Relaxed surfaces of Sc2GeSe (I41/amd)

Miller indices refer to the conventional cell with roughly a = 5.5 Å, c = 11.0 Å. A slab's termination, or an adsorbate's site, needn't be the most stable one. Unless it was free, the lattice is the bulk crystal's, which may come from another functional.

A (001) slab (4 Ge, 8 Sc and 4 Se atoms), relaxed in r2SCAN:
16
Lattice="5.4864 0 0 0 5.4864 0 0 0 23.2926" pbc="T T F"
Se 2.743 1.372 7.413
Ge 0 4.115 7.409
Sc 0 1.372 7.609
Sc 2.743 4.115 7.654
Sc 0 4.115 10.165
Se 0 1.372 10.286
Sc 2.743 1.372 10.302
Ge 2.743 4.115 10.306
Ge 2.743 1.372 12.987
Se 0 4.115 13.006
Sc 2.743 4.115 12.99
Sc 0 1.372 13.128
Sc 2.743 1.372 15.638
Sc 0 4.115 15.683
Ge 0 1.372 15.884
Se 2.743 4.115 15.88

A (001) slab with O added as an adsorbate (8 Ge, 1 O, 16 Sc and 8 Se atoms), relaxed in r2SCAN with the first 16 atoms held:
33
Lattice="5.4864 5.4864 0 -5.4864 5.4864 0 0 0 23.2926" pbc="T T F"
Ge 0 4.115 6.159
Se -2.743 6.858 6.163
Se 2.743 6.858 6.163
Ge 0 9.601 6.159
Sc 0 1.372 6.359
Sc -2.743 4.115 6.404
Sc 2.743 4.115 6.404
Sc 0 6.858 6.359
Sc 0 4.115 8.915
Sc 0 9.601 8.915
Se 0 1.372 9.036
Se 0 6.858 9.036
Ge -2.743 4.115 9.056
Ge 2.743 4.115 9.056
Sc -2.743 6.858 9.052
Sc 2.743 6.858 9.052
Sc -2.752 4.102 11.729
Sc 2.738 4.104 11.748
Ge 2.753 6.838 11.729
Se -0.012 9.611 11.742
Se 0.005 4.129 11.797
Ge -2.719 6.849 11.771
Sc -0.007 6.856 11.824
Sc 0.019 1.399 11.893
Sc 2.9 6.799 14.382
Sc -0.057 9.796 14.417
Se -2.891 3.975 14.456
Sc -0.106 4.306 14.535
Sc -2.602 6.764 14.487
Ge 0.071 1.456 14.683
Se 2.713 4.082 14.655
Ge 0.208 7.074 14.666
O -1.011 5.872 15.475

A (001) slab with O added as an adsorbate (8 Ge, 1 O, 16 Sc and 8 Se atoms), relaxed in r2SCAN with the first 16 atoms held:
33
Lattice="5.4864 5.4864 0 -5.4864 5.4864 0 0 0 23.2926" pbc="T T F"
Ge 0 4.115 6.159
Se -2.743 6.858 6.163
Se 2.743 6.858 6.163
Ge 0 9.601 6.159
Sc 0 1.372 6.359
Sc -2.743 4.115 6.404
Sc 2.743 4.115 6.404
Sc 0 6.858 6.359
Sc 0 4.115 8.915
Sc 0 9.601 8.915
Se 0 1.372 9.036
Se 0 6.858 9.036
Ge -2.743 4.115 9.056
Ge 2.743 4.115 9.056
Sc -2.743 6.858 9.052
Sc 2.743 6.858 9.052
Sc -2.742 4.096 11.741
Sc 2.742 4.096 11.741
Ge -2.738 6.841 11.739
Ge 2.738 6.841 11.739
Se 0 4.108 11.754
Se 0 9.624 11.783
Sc 0 1.415 11.866
Sc 0 6.832 11.866
Sc -2.666 6.799 14.377
Sc 2.666 6.799 14.377
Sc 0 3.993 14.548
Sc 0 9.458 14.456
Ge 0 1.237 14.648
Se -2.779 4.056 14.584
Se 2.779 4.056 14.584
Ge 0 6.804 14.652
O 0 2.619 15.862
